Relaxed structures: Fm-3m Li2S(110) on I4/mmm Bi2O2Se(103)

3 cells of Li2S(110) on 2 of Bi2O2Se(103), with [1-10] along [010]; the film is strained by −0.5% and −2.9% in the plane and +0.8% along its normal. The learned potential PET-MAD placed the film on the substrate, for up to three pairs of terminations. DFT then relaxed up to 6 Å on each side of the interface, with the rest of the substrate held and the rest of the film rigid, and the same atoms of each slab alone.

The interface (32 Bi, 54 Li, 32 O, 27 S and 16 Se atoms), relaxed in r2SCAN+rVV10:
161
Lattice="3.8845 0 0 0 16.8887 0 0 0 53.76" pbc="T T F"
O 1.914 6.685 7.332
O 3.856 15.13 7.332
Bi 1.919 4.446 7.862
Bi 3.861 12.89 7.862
Se 3.872 1.992 8.126
Se 1.93 10.436 8.126
Bi 3.804 7.522 8.166
Bi 1.862 15.966 8.166
O 3.864 5.377 8.671
O 1.922 13.822 8.671
O 1.933 4.138 10.056
O 3.875 12.583 10.056
Bi 1.938 1.848 10.46
Bi 3.88 10.293 10.46
Se 1.968 7.634 10.69
Se 0.026 16.078 10.69
Bi 3.873 4.982 11.01
Bi 1.931 13.427 11.01
O 3.877 2.798 11.478
O 1.934 11.242 11.478
O 1.942 1.405 12.841
O 0 9.85 12.841
Bi 0 7.597 13.377
Bi 1.942 16.041 13.377
Se 1.942 4.957 13.544
Se 0 13.402 13.544
Bi 0 2.318 13.712
Bi 1.942 10.763 13.712
O 0 0.065 14.247
O 1.942 8.509 14.247
O 0 7.169 15.653
O 1.942 15.614 15.653
Bi 0 4.916 16.189
Bi 1.942 13.361 16.189
Se 1.942 2.277 16.356
Se 0 10.721 16.356
Bi 1.942 8.082 16.523
Bi 0 16.527 16.523
O 1.942 5.829 17.059
O 0 14.274 17.059
O 0 4.489 18.465
O 1.942 12.933 18.465
Bi 0 2.236 19
Bi 1.942 10.68 19
Se 0 8.041 19.168
Se 1.942 16.485 19.168
Bi 1.942 5.402 19.335
Bi 0 13.846 19.335
O 1.942 3.149 19.87
O 0 11.593 19.87
O 0 1.809 21.276
O 1.942 10.253 21.276
Bi 1.942 8 21.812
Bi 0 16.444 21.812
Se 0 5.361 21.979
Se 1.942 13.805 21.979
Bi 1.942 2.721 22.146
Bi 0 11.166 22.146
O 1.942 0.469 22.682
O 0 8.913 22.682
O 3.859 15.95 24.017
O 1.973 7.609 24.093
Bi 3.799 13.769 24.605
Bi 2.031 5.327 24.725
Se 0.072 2.724 24.833
Bi 0.05 8.573 24.916
Se 1.933 11.051 24.855
Bi 1.83 0.055 24.952
O 0.068 6.283 25.529
O 1.87 14.642 25.454
O 3.753 13.429 26.93
O 2.165 4.783 26.985
Se 3.865 16.725 27.236
Bi 2.601 2.639 27.524
Bi 3.616 11.336 27.704
Bi 1.897 14.52 27.674
Bi 3.812 6.091 27.8
Se 2.004 8.233 27.843
O 1.731 12.25 28.39
O 0.544 2.8 28.712
Li 0.715 1.095 29.854
Li 0.906 3.777 30.284
Li 1.521 9.351 30.269
Li 1.509 12.166 30.295
S 3.477 10.764 30.447
S 2.778 16.473 30.434
S 2.95 5.306 30.466
Li 1.077 6.59 30.647
Li 0.872 15.345 30.736
Li 2.929 1.018 32.318
S 1.003 2.445 32.352
Li 2.956 3.822 32.411
S 1.2 8.067 32.436
Li 3.148 12.247 32.407
S 1.132 13.648 32.361
Li 3.086 6.642 32.505
Li 3.182 9.454 32.458
Li 2.965 15.115 32.463
Li 1.064 1.049 34.375
Li 1.079 3.796 34.401
S 3.044 5.238 34.443
S 3.089 10.873 34.424
Li 1.145 12.302 34.424
Li 1.082 15.09 34.435
S 3.02 16.499 34.429
Li 1.119 6.642 34.464
Li 1.155 9.456 34.452
Li 3.052 1.003 36.449
S 1.109 2.425 36.448
Li 3.05 3.846 36.448
Li 3.052 6.633 36.449
S 1.109 8.055 36.448
Li 3.05 9.476 36.448
Li 3.052 12.262 36.449
S 1.109 13.684 36.448
Li 3.05 15.106 36.448
Li 1.108 1.032 38.465
Li 1.109 3.818 38.466
S 3.051 5.24 38.465
Li 1.108 6.661 38.465
Li 1.109 9.448 38.466
S 3.051 10.869 38.465
Li 1.108 12.291 38.465
Li 1.109 15.077 38.466
S 3.051 16.499 38.465
Li 3.052 1.003 40.482
S 1.109 2.425 40.482
Li 3.05 3.846 40.481
Li 3.052 6.633 40.482
S 1.109 8.055 40.482
Li 3.05 9.476 40.481
Li 3.052 12.262 40.482
S 1.109 13.684 40.482
Li 3.05 15.106 40.481
Li 1.11 1.03 42.486
Li 1.109 3.82 42.487
S 3.052 5.24 42.469
Li 1.11 6.659 42.486
Li 1.109 9.45 42.487
S 3.052 10.869 42.469
Li 1.11 12.289 42.486
Li 1.109 15.079 42.487
S 3.052 16.499 42.469
Li 3.052 0.987 44.487
S 1.109 2.425 44.531
Li 3.05 3.864 44.488
Li 3.052 6.616 44.487
S 1.109 8.055 44.531
Li 3.05 9.493 44.488
Li 3.052 12.246 44.487
S 1.109 13.684 44.531
Li 3.05 15.123 44.488
Li 1.11 0.886 46.416
Li 1.111 3.962 46.42
Li 1.11 6.515 46.416
Li 1.111 9.592 46.42
Li 1.11 12.145 46.416
Li 1.111 15.221 46.42
S 3.054 5.239 46.478
S 3.054 10.869 46.478
S 3.054 16.499 46.478

The strained slab of Fm-3m Li2S(110) alone (54 Li and 27 S atoms), relaxed in r2SCAN+rVV10:
81
Lattice="3.8845 0 0 0 16.8887 0 0 0 30.24" pbc="T T F"
S 3.055 5.243 7.111
S 3.057 10.872 7.108
S 3.054 16.501 7.107
Li 1.111 0.888 7.172
Li 1.112 3.964 7.163
Li 1.111 6.517 7.179
Li 1.113 9.593 7.161
Li 1.113 12.147 7.172
Li 1.11 15.224 7.165
Li 3.053 0.991 9.096
S 1.11 2.427 9.054
Li 3.052 3.864 9.096
Li 3.054 6.623 9.097
S 1.111 8.058 9.053
Li 3.053 9.495 9.095
Li 3.058 12.254 9.097
S 1.109 13.686 9.054
Li 3.051 15.123 9.096
Li 1.111 1.031 11.1
Li 1.108 3.821 11.098
S 3.052 5.241 11.116
Li 1.109 6.661 11.1
Li 1.11 9.45 11.098
S 3.053 10.871 11.116
Li 1.109 12.29 11.102
Li 1.109 15.08 11.098
S 3.053 16.501 11.116
Li 3.052 1.005 13.103
S 1.109 2.427 13.103
Li 3.05 3.848 13.102
Li 3.052 6.635 13.103
S 1.109 8.056 13.103
Li 3.05 9.478 13.102
Li 3.052 12.264 13.103
S 1.109 13.686 13.103
Li 3.05 15.107 13.102
Li 1.108 1.034 15.119
Li 1.109 3.82 15.12
S 3.051 5.242 15.12
Li 1.108 6.663 15.119
Li 1.109 9.45 15.12
S 3.051 10.871 15.12
Li 1.108 12.293 15.119
Li 1.109 15.079 15.12
S 3.051 16.501 15.12
Li 3.052 1.005 17.137
S 1.109 2.427 17.136
Li 3.05 3.848 17.136
Li 3.052 6.635 17.137
S 1.109 8.056 17.136
Li 3.05 9.478 17.136
Li 3.052 12.264 17.137
S 1.109 13.686 17.136
Li 3.05 15.107 17.136
Li 1.109 1.032 19.14
Li 1.109 3.822 19.141
S 3.052 5.242 19.124
Li 1.109 6.661 19.14
Li 1.109 9.452 19.141
S 3.052 10.871 19.124
Li 1.109 12.291 19.14
Li 1.109 15.081 19.141
S 3.052 16.501 19.124
Li 3.052 0.989 21.142
Li 3.049 3.866 21.143
Li 3.052 6.618 21.142
Li 3.049 9.495 21.143
Li 3.052 12.248 21.142
Li 3.049 15.125 21.143
S 1.109 2.427 21.186
S 1.109 8.057 21.186
S 1.109 13.686 21.186
Li 1.11 0.888 23.071
Li 1.11 3.964 23.075
S 3.054 5.241 23.133
Li 1.11 6.517 23.071
Li 1.11 9.594 23.075
S 3.054 10.871 23.133
Li 1.11 12.147 23.071
Li 1.11 15.223 23.075
S 3.054 16.5 23.133
